Relaxed surfaces of PtSn4 (P3121)

Miller indices refer to the conventional cell with roughly a = 6.9 Å, c = 8.8 Å. A slab's termination, or an adsorbate's site, needn't be the most stable one. Unless it was free, the lattice is the bulk crystal's, which may come from another functional.

A (10-11) slab (9 Pt and 36 Sn atoms), relaxed in r2SCAN with the first 15 atoms held:
45
Lattice="6.912 0 0 3.456 10.6436 0 0 0 28.0012" pbc="T T F"
Sn 2.631 0.571 12.09
Sn 6.087 6.31 12.147
Sn 4.145 8.762 12.118
Sn 7.817 8.762 12.118
Sn 6.567 0.88 13.274
Sn 4.381 3.095 13.595
Sn 8.187 4.212 13.592
Sn 3.355 6.323 14.064
Pt 9.319 8.953 14.445
Pt 2.098 1.757 14.593
Pt 5.863 5.204 14.741
Sn 6.811 7.834 15.122
Sn 4.381 0.419 15.591
Sn 4.731 9.945 15.594
Sn 6.567 2.634 15.912
Sn 3.553 1.265 6.997
Sn 6.113 4.233 7.108
Sn 9.483 9.469 7.214
Sn 0.632 1.55 7.322
Sn 3.28 4.079 8.173
Sn 7.93 6.374 8.5
Sn 4.807 7.643 8.529
Sn 6.894 9.702 9.094
Pt 2.374 1.684 9.638
Pt 5.582 5.143 9.742
Pt 9.379 8.558 9.898
Sn 6.784 0.523 10.018
Sn 4.756 2.65 10.602
Sn 7.881 3.835 10.582
Sn 3.157 6.012 10.874
Sn 2.594 2.989 16.991
Sn 4.342 5.357 17.039
Sn 7.627 5.377 17.048
Sn 2.642 7.767 16.976
Sn 6.55 8.185 18.222
Sn 4.85 0.935 18.541
Sn 4.362 10.386 18.573
Pt 5.872 5.639 19.241
Sn 6.906 3.052 19.272
Pt 8.986 8.949 19.309
Pt 2.431 1.848 19.39
Sn 3.562 4.272 20.033
Sn 8.321 6.403 20.23
Sn 4.441 7.824 20.474
Sn 6.739 10.132 20.733

A (10-11) slab (18 Pt and 72 Sn atoms), relaxed in r2SCAN with the first 36 atoms held:
90
Lattice="11.1906 0 0 -4.2693 13.1482 0 0 0 29.1287" pbc="T T F"
Sn 2.865 4.926 12.09
Sn 0.73 11.5 12.09
Sn 6.431 1.115 12.41
Sn 6.535 4.415 12.407
Sn 4.296 7.689 12.41
Sn 4.4 10.989 12.407
Sn 9.185 3.088 12.879
Sn 7.051 9.662 12.879
Pt 0.203 4.802 13.26
Pt -1.932 11.376 13.26
Pt 4.453 2.874 13.408
Pt 2.319 9.448 13.408
Pt 8.895 0.357 13.556
Pt 6.761 6.932 13.556
Sn 0.498 0.268 13.937
Sn -1.636 6.842 13.937
Sn 3.886 0.289 14.406
Sn 1.864 2.898 14.41
Sn 1.752 6.863 14.406
Sn -0.27 9.472 14.41
Sn 4.533 5.468 14.727
Sn 2.399 12.042 14.727
Sn 8.613 1.845 15.883
Sn 5.746 2.733 15.912
Sn -0.779 4.248 15.854
Sn 7.479 5.337 15.883
Sn 6.479 8.419 15.883
Sn 3.612 9.307 15.912
Sn -2.914 10.822 15.854
Sn 5.345 11.911 15.883
Sn 0.73 0.6 17.039
Sn -1.404 7.174 17.039
Sn 4.4 0.088 17.356
Sn 2.162 3.363 17.36
Sn 2.265 6.662 17.356
Sn 0.027 9.937 17.36
Sn 4.841 9.033 7.274
Sn 6.368 11.891 7.514
Sn 8.576 5.631 7.578
Sn -2.334 8.745 7.675
Sn -0.201 2.085 7.76
Sn 2.478 0.702 7.996
Sn 0.39 7.316 7.957
Pt 2.337 9.127 8.633
Pt 4.299 2.56 8.733
Sn 2.535 4.555 8.71
Pt 6.634 7.292 8.713
Pt 8.927 0.559 8.757
Pt -0.214 4.691 8.767
Pt -2.309 11.235 8.774
Sn 0.502 11.164 8.857
Sn 6.227 0.787 9.264
Sn 6.04 4.557 9.348
Sn 3.87 11.201 9.437
Sn 3.966 7.09 9.465
Sn 8.709 3.172 9.618
Sn 6.641 9.824 9.791
Sn 0.543 3.127 10.935
Sn -1.544 9.61 10.933
Sn -0.441 6.208 10.972
Sn 7.919 7.042 11.024
Sn 1.301 8.586 11.015
Sn -2.564 12.724 10.98
Sn 10.125 0.542 11.08
Sn 3.375 1.98 11.084
Sn 4.932 5.396 17.97
Sn 2.799 11.98 17.963
Pt 9.308 0.435 18.13
Pt 7.153 7.023 18.11
Pt 0.158 5.125 18.23
Pt -1.95 11.671 18.263
Pt 4.598 2.655 18.359
Pt 2.468 9.212 18.373
Sn 7.419 2.486 18.88
Sn 5.264 9.016 18.861
Sn 6.628 11.634 19.341
Sn -0.223 2.508 19.433
Sn 8.768 5.082 19.459
Sn -2.399 9.035 19.493
Sn 2.621 1.079 19.797
Sn 0.403 7.59 19.776
Sn 4.174 4.369 20.681
Sn 2.22 10.9 20.684
Sn 8.546 0.128 20.823
Sn 6.372 6.67 20.795
Sn 1.152 4.865 20.891
Sn 3.23 8.051 20.94
Sn -0.876 11.486 20.857
Sn 5.384 1.675 20.992
Sn 5.278 10.31 21.754

A (10-12) slab (9 Pt and 36 Sn atoms), relaxed in r2SCAN:
45
Lattice="6.912 0 0 0 14.8587 0 0 0 24.4419" pbc="T T F"
Sn 3.367 10.378 7.147
Sn 0.229 6.547 7.525
Sn 2.569 0.728 7.681
Pt 2.456 7.926 7.994
Sn 1.005 12.408 8.006
Sn 0.117 3.424 8.371
Sn 4.794 13.714 8.513
Sn 4.109 3.287 8.689
Sn 4.953 8.266 8.807
Pt 5.506 11.08 8.856
Sn 0.806 9.506 9.217
Sn 2.659 5.739 9.494
Sn 6.9 0.583 9.675
Sn 3.079 11.412 10.13
Pt 2.394 14.113 10.073
Sn 6.674 5.58 10.588
Sn 3.291 1.664 11.039
Pt 5.848 2.865 11.005
Sn 5.968 11.256 11.523
Sn 4.48 7.642 11.691
Sn 1.295 8.737 12.087
Pt 2.187 6.081 12.221
Sn 0.819 13.511 12.221
Sn 4.057 13.511 12.221
Sn 1.295 3.426 12.355
Sn 4.48 4.521 12.751
Sn 5.968 0.907 12.919
Pt 5.848 9.298 13.437
Sn 3.291 10.499 13.403
Sn 6.674 6.583 13.853
Sn 3.079 0.751 14.312
Pt 2.394 12.908 14.369
Sn 6.9 11.58 14.767
Sn 2.659 6.424 14.947
Sn 0.806 2.657 15.225
Pt 5.506 1.083 15.586
Sn 4.953 3.897 15.635
Sn 4.109 8.876 15.753
Sn 4.794 13.307 15.929
Sn 0.117 8.739 16.071
Pt 2.456 4.237 16.448
Sn 1.005 14.613 16.435
Sn 2.569 11.435 16.761
Sn 0.229 5.616 16.917
Sn 3.367 1.784 17.295

A (01-12) slab (9 Pt and 36 Sn atoms), relaxed in r2SCAN:
45
Lattice="6.912 0 0 0 14.8587 0 0 0 24.1176" pbc="T T F"
Sn 0.754 4.918 7.254
Sn 3.646 10.316 7.376
Sn 3.259 6.956 7.534
Sn 6.085 8.38 7.475
Sn 0.919 1.635 7.581
Sn 0.546 13.144 8.265
Sn 4.349 13.058 8.451
Pt 5.541 5.846 8.749
Pt 5.687 0.539 8.774
Pt 5.982 10.815 8.914
Sn 3.096 4.448 9.308
Sn 1.497 9.625 9.433
Sn 3.209 1.321 9.473
Sn 6.082 3.194 9.553
Sn 1.007 6.705 9.897
Sn 4.392 9.569 10.672
Sn 2.658 13.065 10.858
Sn 0.003 0.026 11.03
Sn 4.682 6.658 11.158
Sn 6.761 11.872 11.284
Pt 2.386 5.369 11.981
Pt 2.386 0.802 12.136
Sn 0.796 3.085 12.059
Sn 4.019 3.085 12.059
Pt 2.188 10.515 12.059
Sn 6.761 9.157 12.833
Sn 4.682 14.371 12.96
Sn 0.003 6.145 13.088
Sn 2.658 7.965 13.26
Sn 4.392 11.46 13.445
Sn 1.007 14.325 14.221
Sn 6.082 2.977 14.565
Sn 3.209 4.85 14.645
Sn 1.497 11.405 14.684
Sn 3.096 1.723 14.81
Pt 5.982 10.215 15.203
Pt 5.687 5.632 15.343
Pt 5.541 0.325 15.369
Sn 4.349 7.971 15.667
Sn 0.546 7.886 15.853
Sn 0.919 4.536 16.537
Sn 6.085 12.65 16.643
Sn 3.259 14.073 16.584
Sn 3.646 10.714 16.742
Sn 0.754 1.252 16.863

A (10-10) slab (6 Pt and 24 Sn atoms), relaxed in r2SCAN with the first 11 atoms held:
30
Lattice="6.912 0 0 0 8.8008 0 0 0 26.0774" pbc="T T F"
Sn 3.111 0 10.951
Pt 5.554 1.467 11.549
Sn 0.906 5.867 11.549
Sn 4.145 5.867 11.549
Sn 3.111 2.934 12.146
Sn 6.087 3.856 12.951
Sn 0.925 0.922 13.126
Pt 2.407 7.334 13.365
Sn 4.731 0 13.757
Sn 3.355 4.945 14.529
Sn 6.811 6.789 14.554
Sn 4.369 0.618 7.254
Pt 5.996 7.386 7.879
Sn 1.433 8.7 7.865
Sn 0.173 4.988 8.37
Sn 3.534 6.485 8.465
Sn 4.742 2.922 9.158
Sn 0.831 2.153 9.821
Pt 2.475 4.389 9.873
Sn 6.092 7.908 10.395
Sn 1.215 3.072 15.225
Pt 5.78 4.384 15.588
Sn 4.506 1.948 16.048
Sn 2.506 7.794 16.161
Sn 6.613 0.036 17.133
Pt 2.021 1.467 17.137
Sn 4.02 5.535 17.505
Sn 0.045 5.972 17.712
Sn 6.763 3.006 18.127
Sn 3.542 2.874 18.833

A (10-11) slab (18 Pt and 72 Sn atoms), relaxed in r2SCAN:
90
Lattice="6.912 0 0 0 21.2871 0 0 0 29.1861" pbc="T T F"
Sn 3.524 1.287 7.032
Sn 6.182 4.371 7.146
Sn 5.962 20.189 7.246
Sn 0.618 1.631 7.33
Sn 3.314 4.128 8.156
Sn 6.753 14.615 8.386
Sn 1.013 6.502 8.539
Sn 4.396 16.914 8.615
Sn 1.283 18.274 8.602
Sn 4.906 7.798 8.91
Sn 3.383 20.344 9.111
Sn 0.138 9.895 9.195
Pt 2.35 1.668 9.669
Pt 5.602 5.172 9.796
Pt 5.885 12.312 9.824
Pt 2.029 15.87 9.826
Sn 3.438 11.141 9.932
Pt 5.849 19.232 9.928
Sn 6.739 0.538 9.993
Pt 2.469 8.534 9.952
Sn 4.325 14.423 10.54
Sn 4.737 2.66 10.58
Sn 0.975 3.839 10.561
Sn 1.377 13.261 10.658
Sn 3.138 5.964 10.874
Sn 6.513 16.671 10.866
Sn 2.596 0.566 12.135
Sn 4.168 8.758 12.147
Sn 0.664 19.445 12.113
Sn 6.093 6.35 12.18
Sn 0.892 8.741 12.16
Sn 6.051 11.144 12.215
Sn 2.624 17.052 12.172
Sn 4.334 19.481 12.186
Sn 3.112 11.477 13.248
Sn 6.613 0.87 13.296
Sn 1.278 4.193 13.535
Sn 4.693 14.83 13.506
Sn 4.415 3.078 13.558
Sn 0.939 13.744 13.588
Sn 6.784 16.978 13.932
Sn 3.358 6.327 13.983
Pt 2.378 8.918 14.482
Pt 5.847 19.605 14.485
Pt 2.17 1.757 14.593
Pt 5.581 12.4 14.593
Pt 5.847 5.196 14.701
Pt 2.378 15.883 14.704
Sn 3.358 18.474 15.203
Sn 6.784 7.823 15.254
Sn 4.415 0.436 15.628
Sn 0.939 11.057 15.598
Sn 4.693 9.971 15.68
Sn 1.278 20.608 15.651
Sn 6.613 2.644 15.891
Sn 3.112 13.323 15.938
Sn 4.334 5.319 17
Sn 2.624 7.749 17.014
Sn 6.051 13.657 16.971
Sn 4.168 16.043 17.039
Sn 0.892 16.06 17.026
Sn 6.093 18.451 17.006
Sn 2.596 2.947 17.052
Sn 0.664 5.356 17.073
Sn 6.513 8.13 18.32
Sn 3.138 18.837 18.312
Sn 1.377 11.54 18.528
Sn 4.737 0.853 18.606
Sn 4.325 10.378 18.646
Sn 0.975 20.962 18.625
Sn 6.739 2.975 19.194
Pt 2.469 16.267 19.234
Pt 5.849 5.569 19.259
Sn 3.438 13.659 19.254
Pt 2.029 8.931 19.36
Pt 5.885 12.489 19.362
Pt 5.602 19.629 19.39
Pt 2.35 1.846 19.517
Sn 0.138 14.905 19.991
Sn 3.383 4.457 20.075
Sn 4.906 17.003 20.276
Sn 1.283 6.527 20.584
Sn 4.396 7.887 20.571
Sn 1.013 18.298 20.647
Sn 6.753 10.186 20.8
Sn 3.314 20.673 21.03
Sn 0.618 1.883 21.856
Sn 5.962 4.612 21.94
Sn 6.182 20.429 22.04
Sn 3.524 2.227 22.154
